Relaxed structures: Fd-3m YNi2(111) on P-3m1 Ag2BaS2(0001)

3 cells of YNi2(111) on 4 of Ag2BaS2(0001), with [11-2] along [11-20]; the film is strained by +0.1% and +0.1% in the plane and +0.1% along its normal. The learned potential PET-MAD placed the film on the substrate, for up to three pairs of terminations. DFT then relaxed up to 6 Å on each side of the interface, with the rest of the substrate held and the rest of the film rigid, and the same atoms of each slab alone.

The interface (32 Ag, 16 Ba, 36 Ni, 32 S and 18 Y atoms), relaxed in r2SCAN+rVV10:
134
Lattice="8.7052 0 0 -4.3526 7.5389 0 0 0 53.76" pbc="T T F"
Ag 2.178 1.256 6.947
Ag 6.531 1.256 6.947
Ag 0.002 5.025 6.947
Ag 4.354 5.025 6.947
S 0.001 2.513 7.42
S 4.354 2.513 7.42
S -2.175 6.282 7.42
S 2.178 6.282 7.42
Ba 0.002 0 9.349
Ba 4.355 0 9.349
Ba -2.174 3.77 9.349
Ba 2.179 3.77 9.349
S 2.179 1.255 11.192
S 6.532 1.255 11.192
S 0.003 5.025 11.192
S 4.355 5.025 11.192
Ag 0 2.513 12.076
Ag 4.353 2.513 12.076
Ag -2.176 6.282 12.076
Ag 2.176 6.282 12.076
Ag 2.176 1.256 13.856
Ag 6.529 1.256 13.856
Ag 0 5.026 13.856
Ag 4.353 5.026 13.856
S 0 2.513 14.724
S 4.353 2.513 14.724
S -2.176 6.282 14.724
S 2.176 6.282 14.724
Ba 0 0 16.567
Ba 4.353 0 16.567
Ba -2.176 3.77 16.567
Ba 2.176 3.77 16.567
S 2.176 1.256 18.411
S 6.529 1.256 18.411
S 0 5.026 18.411
S 4.353 5.026 18.411
Ag 0 2.513 19.279
Ag 4.353 2.513 19.279
Ag -2.176 6.282 19.279
Ag 2.176 6.282 19.279
Ag 2.176 1.256 21.059
Ag 6.529 1.256 21.059
Ag 0 5.026 21.059
Ag 4.353 5.026 21.059
S 0 2.513 21.927
S 4.353 2.513 21.927
S -2.176 6.282 21.927
S 2.176 6.282 21.927
Ba 0 0 23.77
Ba 4.353 0 23.77
Ba -2.176 3.77 23.77
Ba 2.176 3.77 23.77
S 2.176 1.256 25.614
S 6.529 1.256 25.614
S 0 5.026 25.614
S 4.353 5.026 25.614
Ag 0 2.513 26.482
Ag 4.353 2.513 26.482
Ag -2.176 6.282 26.482
Ag 2.176 6.282 26.482
Ag 2.176 1.256 28.262
Ag 6.529 1.256 28.262
Ag 0 5.026 28.262
Ag 4.353 5.026 28.262
S -0.03 2.545 29.143
S 4.368 2.519 29.135
S -2.183 6.22 29.14
S 2.148 6.294 29.116
Ba -0.001 0.017 30.841
Ba 2.186 3.774 30.931
Ba 4.265 0.024 30.973
Ba 6.486 3.714 31.166
S 0.068 5.015 32.666
S 6.56 0.988 32.769
S 2.106 1.383 32.926
S 4.127 5.247 33.014
Y 1.712 6.329 34.404
Ag 0.898 3.265 34.606
Y -3.671 7.339 34.699
Ag -1.453 5.013 34.766
Ag 3.554 0.301 34.956
Ag 7.118 1.978 35.02
Y 3.993 3.526 35.171
Ni 1.794 4.902 36.734
Ni 5.986 0.209 36.818
Ni -0.498 3.697 36.832
Ni 3.74 6.305 36.834
Ni 1.721 2.524 36.921
Ni -2.878 5.122 36.884
Ni 1.667 0.098 37.043
Ni 3.844 1.464 37.123
Ni 5.906 2.721 37.076
Y -0.479 6.274 37.591
Y -0.533 1.319 38.026
Y 3.77 3.878 38.453
Ni 0.905 3.846 38.887
Ni -3.51 6.324 38.923
Ni 5.3 1.373 38.976
Y -1.881 3.933 39.404
Y 2.218 6.433 39.362
Y 2.378 1.188 39.455
Ni 0.194 0.072 40.943
Ni 4.546 0.073 40.944
Ni 6.722 1.331 40.942
Ni 0.193 2.586 40.944
Ni 4.547 2.585 40.943
Ni 2.37 3.843 40.942
Ni 0.194 5.098 40.943
Ni 4.546 5.099 40.944
Ni -1.983 6.357 40.942
Y 2.37 1.329 42.492
Y -1.982 3.841 42.492
Y 2.37 6.354 42.492
Ni -0.532 1.33 42.955
Ni 3.821 3.843 42.955
Ni -0.532 6.356 42.955
Y 5.272 1.328 43.53
Y 0.919 3.841 43.53
Y -3.434 6.354 43.53
Ni 3.106 0.055 44.986
Ni 7.458 0.091 44.985
Ni 0.898 1.33 44.986
Ni -1.246 2.568 44.986
Ni 3.106 2.604 44.985
Ni 5.25 3.843 44.986
Ni -1.247 5.117 44.985
Ni 3.106 5.081 44.986
Ni 0.898 6.356 44.986
Y 5.278 1.33 46.725
Y 0.926 3.843 46.725
Y -3.427 6.356 46.725
Ni 2.376 1.334 46.812
Ni -1.976 3.847 46.812
Ni 2.376 6.359 46.812

The strained slab of Fd-3m YNi2(111) alone (36 Ni and 18 Y atoms), relaxed in r2SCAN+rVV10:
54
Lattice="8.7052 0 0 -4.3526 7.5389 0 0 0 25.6" pbc="T T F"
Y -0.524 1.263 7.114
Y 3.819 3.837 7.114
Y -0.627 6.349 7.113
Ni 5.959 0.048 8.624
Ni 1.603 0.067 8.619
Ni 3.771 1.322 8.625
Ni 1.613 2.564 8.637
Ni 5.969 2.576 8.621
Ni -0.579 3.827 8.636
Ni -2.733 5.082 8.627
Ni 1.61 5.09 8.628
Ni 3.774 6.331 8.624
Y -0.569 1.325 10.143
Y 3.782 3.836 10.147
Y -0.562 6.344 10.144
Ni 5.232 1.317 10.627
Ni 0.882 3.831 10.635
Ni -3.472 6.345 10.633
Y 2.332 1.317 11.162
Y -2.022 3.827 11.162
Y 2.333 6.349 11.157
Ni 0.158 0.065 12.684
Ni 4.51 0.066 12.685
Ni 6.686 1.323 12.682
Ni 0.157 2.579 12.685
Ni 4.511 2.578 12.684
Ni 2.333 3.836 12.682
Ni 0.158 5.091 12.684
Ni 4.51 5.092 12.685
Ni -2.019 6.349 12.682
Y 2.334 1.321 14.233
Y -2.018 3.834 14.233
Y 2.334 6.347 14.233
Ni -0.568 1.322 14.696
Ni 3.785 3.835 14.696
Ni -0.568 6.348 14.696
Y 5.236 1.321 15.271
Y 0.883 3.834 15.271
Y -3.47 6.347 15.271
Ni 3.07 0.047 16.727
Ni 7.422 0.083 16.726
Ni 0.862 1.322 16.727
Ni -1.282 2.56 16.727
Ni 3.07 2.596 16.726
Ni 5.214 3.835 16.727
Ni -1.283 5.109 16.726
Ni 3.07 5.073 16.727
Ni 0.862 6.348 16.727
Y 5.242 1.322 18.465
Y 0.89 3.835 18.465
Y -3.463 6.348 18.465
Ni 2.34 1.326 18.553
Ni -2.012 3.839 18.553
Ni 2.34 6.352 18.553

The interface (32 Ag, 16 Ba, 36 Ni, 32 S and 18 Y atoms), relaxed in r2SCAN+rVV10:
134
Lattice="8.7052 0 0 -4.3526 7.5389 0 0 0 53.76" pbc="T T F"
Ag 2.178 1.256 7.074
Ag 6.531 1.256 7.074
Ag 0.002 5.025 7.074
Ag 4.354 5.025 7.074
S 0.001 2.513 7.546
S 4.354 2.513 7.546
S -2.175 6.282 7.546
S 2.178 6.282 7.546
Ba 0.002 0 9.475
Ba 4.355 0 9.475
Ba -2.174 3.77 9.475
Ba 2.179 3.77 9.475
S 2.179 1.255 11.318
S 6.532 1.255 11.318
S 0.003 5.025 11.318
S 4.355 5.025 11.318
Ag 0 2.513 12.202
Ag 4.353 2.513 12.202
Ag -2.176 6.282 12.202
Ag 2.176 6.282 12.202
Ag 2.176 1.256 13.982
Ag 6.529 1.256 13.982
Ag 0 5.026 13.982
Ag 4.353 5.026 13.982
S 0 2.513 14.85
S 4.353 2.513 14.85
S -2.176 6.282 14.85
S 2.176 6.282 14.85
Ba 0 0 16.694
Ba 4.353 0 16.694
Ba -2.176 3.77 16.694
Ba 2.176 3.77 16.694
S 2.176 1.256 18.537
S 6.529 1.256 18.537
S 0 5.026 18.537
S 4.353 5.026 18.537
Ag 0 2.513 19.405
Ag 4.353 2.513 19.405
Ag -2.176 6.282 19.405
Ag 2.176 6.282 19.405
Ag 2.176 1.256 21.185
Ag 6.529 1.256 21.185
Ag 0 5.026 21.185
Ag 4.353 5.026 21.185
S 0 2.513 22.053
S 4.353 2.513 22.053
S -2.176 6.282 22.053
S 2.176 6.282 22.053
Ba 0 0 23.896
Ba 4.353 0 23.896
Ba -2.176 3.77 23.896
Ba 2.176 3.77 23.896
S 2.176 1.256 25.74
S 6.529 1.256 25.74
S 0 5.026 25.74
S 4.353 5.026 25.74
Ag 0 2.513 26.608
Ag 4.353 2.513 26.608
Ag -2.176 6.282 26.608
Ag 2.176 6.282 26.608
Ag 2.176 1.256 28.388
Ag 6.529 1.256 28.388
Ag 0 5.026 28.388
Ag 4.353 5.026 28.388
S 4.38 2.494 29.248
S 2.147 6.281 29.222
S 0.01 2.526 29.313
S -2.245 6.293 29.267
Ba 2.332 3.827 31.105
Ba 6.502 3.806 31.064
Ba -0.051 7.479 31.091
Ba 4.224 7.487 31.151
S 2.134 1.235 32.638
Ag 0.057 2.535 33.061
S 0.159 5.057 33.059
S 5.91 1.454 33.182
S 4.515 5.137 33.189
Ag 3.19 3.681 34.809
Ag -1.182 6.29 34.812
Ag 7.662 1.084 34.962
Ni 4.76 1.192 35.079
Y 6.139 3.656 35.093
Y 1.762 6.227 35.104
Ni 4.7 6.235 35.094
Ni 0.344 3.867 35.157
Y 1.817 1.215 35.313
Ni -0.377 2.513 37.049
Ni 3.985 2.491 37.023
Ni 1.822 3.76 37.047
Ni -2.545 6.254 37.045
Ni -0.379 7.512 37.026
Ni 6.134 1.228 37.1
Ni -0.377 5.043 37.102
Ni 4.003 5.002 37.069
Ni 3.998 7.494 37.095
Y 6.158 3.753 38.441
Y 1.797 1.244 38.535
Y 1.817 6.273 38.46
Ni 7.614 1.258 39.088
Ni 3.249 3.749 39.075
Ni -1.1 6.299 39.089
Y 4.711 1.246 39.573
Y 0.342 3.778 39.567
Y 4.707 6.247 39.584
Ni 2.535 0 41.112
Ni 6.886 0.001 41.113
Ni 0.358 1.258 41.111
Ni 2.534 2.514 41.113
Ni 6.888 2.513 41.112
Ni 4.71 3.771 41.111
Ni -1.819 5.027 41.113
Ni 2.535 5.026 41.112
Ni 0.358 6.284 41.111
Y 4.71 1.257 42.637
Y 0.358 3.77 42.637
Y 4.71 6.283 42.637
Ni 1.809 1.258 43.145
Ni 6.161 3.771 43.145
Ni 1.809 6.284 43.145
Y 7.613 1.257 43.639
Y 3.261 3.77 43.639
Y -1.092 6.283 43.639
Ni 5.44 -0.001 45.167
Ni 3.258 1.253 45.167
Ni 1.087 2.512 45.167
Ni 5.437 2.51 45.166
Ni -1.095 3.766 45.167
Ni 1.084 5.023 45.166
Ni 5.44 5.025 45.167
Ni 3.258 6.279 45.167
Ni -3.268 7.536 45.166
Y 7.627 1.25 46.681
Y 3.275 3.764 46.681
Y -1.078 6.277 46.681

The strained slab of Fd-3m YNi2(111) alone (36 Ni and 18 Y atoms), relaxed in r2SCAN+rVV10:
54
Lattice="8.7052 0 0 -4.3526 7.5389 0 0 0 25.6" pbc="T T F"
Y 1.787 1.244 7.15
Ni 4.69 1.245 7.088
Ni 0.338 3.758 7.088
Y 6.14 3.757 7.15
Y 1.787 6.27 7.15
Ni 4.69 6.271 7.088
Ni 6.154 1.234 8.908
Ni -0.401 2.478 8.903
Ni 3.949 2.507 8.907
Ni 1.801 3.747 8.908
Ni -0.403 5.02 8.907
Ni 3.951 4.991 8.903
Ni -2.551 6.26 8.908
Ni -0.401 7.504 8.903
Ni 3.949 7.533 8.907
Y 1.782 1.234 10.353
Y 6.135 3.747 10.353
Y 1.782 6.26 10.353
Ni 7.587 1.236 10.925
Ni 3.235 3.749 10.925
Ni -1.118 6.262 10.925
Y 4.683 1.232 11.41
Y 0.331 3.745 11.41
Y 4.683 6.258 11.41
Ni 0.334 1.238 12.95
Ni 2.51 2.494 12.952
Ni 6.864 2.493 12.951
Ni 4.687 3.751 12.95
Ni -1.842 5.007 12.952
Ni 2.512 5.006 12.951
Ni 0.334 6.264 12.95
Ni -1.841 7.519 12.951
Ni 2.51 7.52 12.952
Y 4.687 1.237 14.476
Y 0.334 3.75 14.476
Y 4.687 6.263 14.476
Ni 1.785 1.238 14.984
Ni 6.138 3.751 14.984
Ni 1.785 6.264 14.984
Y 7.59 1.237 15.478
Y 3.238 3.75 15.478
Y -1.115 6.263 15.478
Ni 3.235 1.233 17.006
Ni 1.064 2.493 17.006
Ni 5.414 2.49 17.005
Ni -1.118 3.746 17.006
Ni 1.061 5.003 17.005
Ni 5.416 5.006 17.006
Ni 3.235 6.259 17.006
Ni -3.291 7.516 17.005
Ni 1.064 7.519 17.006
Y 7.604 1.231 18.52
Y 3.252 3.744 18.52
Y -1.101 6.257 18.52

The interface (32 Ag, 16 Ba, 36 Ni, 32 S and 18 Y atoms), relaxed in r2SCAN+rVV10:
134
Lattice="8.7052 0 0 -4.3526 7.5389 0 0 0 53.76" pbc="T T F"
Ag 2.178 1.256 6.983
Ag 6.531 1.256 6.983
Ag 0.002 5.025 6.983
Ag 4.354 5.025 6.983
S 0.001 2.513 7.456
S 4.354 2.513 7.456
S -2.175 6.282 7.456
S 2.178 6.282 7.456
Ba 0.002 0 9.385
Ba 4.355 0 9.385
Ba -2.174 3.77 9.385
Ba 2.179 3.77 9.385
S 2.179 1.255 11.228
S 6.532 1.255 11.228
S 0.003 5.025 11.228
S 4.355 5.025 11.228
Ag 0 2.513 12.112
Ag 4.353 2.513 12.112
Ag -2.176 6.282 12.112
Ag 2.176 6.282 12.112
Ag 2.176 1.256 13.892
Ag 6.529 1.256 13.892
Ag 0 5.026 13.892
Ag 4.353 5.026 13.892
S 0 2.513 14.76
S 4.353 2.513 14.76
S -2.176 6.282 14.76
S 2.176 6.282 14.76
Ba 0 0 16.603
Ba 4.353 0 16.603
Ba -2.176 3.77 16.603
Ba 2.176 3.77 16.603
S 2.176 1.256 18.447
S 6.529 1.256 18.447
S 0 5.026 18.447
S 4.353 5.026 18.447
Ag 0 2.513 19.315
Ag 4.353 2.513 19.315
Ag -2.176 6.282 19.315
Ag 2.176 6.282 19.315
Ag 2.176 1.256 21.095
Ag 6.529 1.256 21.095
Ag 0 5.026 21.095
Ag 4.353 5.026 21.095
S 0 2.513 21.963
S 4.353 2.513 21.963
S -2.176 6.282 21.963
S 2.176 6.282 21.963
Ba 0 0 23.806
Ba 4.353 0 23.806
Ba -2.176 3.77 23.806
Ba 2.176 3.77 23.806
S 2.176 1.256 25.649
S 6.529 1.256 25.649
S 0 5.026 25.649
S 4.353 5.026 25.649
Ag 0 2.513 26.518
Ag 4.353 2.513 26.518
Ag -2.176 6.282 26.518
Ag 2.176 6.282 26.518
Ag 2.176 1.256 28.298
Ag 6.529 1.256 28.298
Ag 0 5.026 28.298
Ag 4.353 5.026 28.298
S 2.205 6.279 29.14
S 4.38 2.517 29.181
S -0.09 2.559 29.152
S -2.163 6.256 29.192
Ba 2.122 3.71 30.883
Ba 0.046 7.532 30.935
Ba 0.051 0.092 30.956
Ba 6.459 3.795 31.259
S 4.022 5.162 32.648
S 2.37 1.236 32.837
S 6.579 1.182 32.943
S 0.132 4.962 33.056
Y 2.143 6.435 34.156
Ag 1.878 3.206 34.511
Ag -0.954 6.999 34.494
Ag 0.561 0.647 34.716
Ag 5.127 5.221 34.847
Y -0.439 4.385 36.048
Y 4.116 1.914 36.12
Ni 0.814 6.871 36.738
Ni 1.236 2.125 36.832
Y 7.282 1.215 36.956
Ni 5.623 4.12 36.988
Y -2.392 6.917 37.13
Y 2.789 4.781 37.171
Ni 4.676 0.668 38.733
Ni 2.589 1.938 38.783
Ni 4.695 3.116 38.844
Ni 0.386 3.224 38.776
Ni 0.34 5.649 38.765
Ni 2.506 6.922 38.848
Ni 0.384 0.703 38.877
Ni -1.738 4.436 38.853
Ni 4.726 5.663 38.93
Y 6.871 1.96 40.155
Y 2.535 4.402 40.306
Y -1.753 6.946 40.267
Ni 3.992 1.903 40.877
Ni -0.327 4.437 40.878
Ni 3.981 6.97 40.871
Y 1.069 1.904 41.347
Y 1.114 6.967 41.34
Y 5.463 4.432 41.359
Ni 3.285 0.677 42.885
Ni 7.639 0.655 42.885
Ni 5.44 1.924 42.884
Ni -1.067 3.191 42.885
Ni 3.286 3.168 42.885
Ni 1.088 4.437 42.884
Ni -1.066 5.681 42.885
Ni 3.285 5.703 42.885
Ni -3.265 6.95 42.884
Y 1.104 1.922 44.419
Y 5.456 4.435 44.419
Y 1.104 6.948 44.419
Ni 6.907 1.923 44.864
Ni 2.554 4.436 44.864
Ni -1.799 6.949 44.864
Y 4.004 1.922 45.742
Y -0.349 4.435 45.742
Y 4.004 6.948 45.742
Ni 1.823 0.671 46.803
Ni 6.174 0.657 46.802
Ni -0.341 1.919 46.803
Ni 1.821 3.17 46.802
Ni 6.175 3.184 46.803
Ni 4.011 4.432 46.803
Ni -2.532 5.683 46.802
Ni 1.823 5.697 46.803
Ni -0.341 6.945 46.803

The strained slab of Fd-3m YNi2(111) alone (36 Ni and 18 Y atoms), relaxed in r2SCAN+rVV10:
54
Lattice="8.7052 0 0 -4.3526 7.5389 0 0 0 25.6" pbc="T T F"
Y 1.804 6.963 6.63
Y 3.625 1.39 8.539
Y -0.72 4.94 8.54
Y -3.872 6.934 8.62
Ni 1.026 2.042 9.021
Ni 5.379 4.279 9.016
Ni 1.181 6.934 8.996
Y 2.565 4.465 9.247
Y 6.908 1.864 9.253
Ni 4.821 0.707 10.931
Ni 2.529 2.011 10.929
Ni 4.692 3.116 10.943
Ni 0.339 3.218 10.937
Ni -1.828 4.321 10.937
Ni 0.471 5.624 10.932
Ni 2.609 6.935 10.918
Ni 0.3 0.726 10.964
Ni 4.656 5.603 10.962
Y -1.787 6.935 11.759
Y 6.9 1.911 12.476
Y 2.546 4.423 12.471
Ni 3.998 1.906 12.981
Ni -0.351 4.427 12.98
Ni 3.981 6.936 12.979
Y 1.161 1.797 13.45
Y 5.51 4.53 13.455
Y 0.969 6.933 13.457
Ni 7.634 0.641 14.995
Ni 3.28 0.664 14.995
Ni 5.436 1.91 14.994
Ni -1.072 3.177 14.995
Ni 3.282 3.154 14.995
Ni 1.083 4.423 14.994
Ni -1.071 5.667 14.995
Ni 3.28 5.689 14.995
Ni -3.27 6.936 14.994
Y 1.099 1.908 16.529
Y 5.451 4.421 16.529
Y 1.099 6.934 16.529
Ni 6.902 1.909 16.974
Ni 2.549 4.422 16.974
Ni -1.804 6.935 16.974
Y 3.999 1.908 17.852
Y -0.353 4.421 17.852
Y 3.999 6.934 17.852
Ni 6.169 0.643 18.912
Ni 1.818 0.657 18.913
Ni -0.346 1.905 18.913
Ni 1.816 3.156 18.912
Ni 6.171 3.17 18.913
Ni 4.007 4.418 18.913
Ni -2.536 5.669 18.912
Ni 1.818 5.683 18.913
Ni -0.346 6.931 18.913
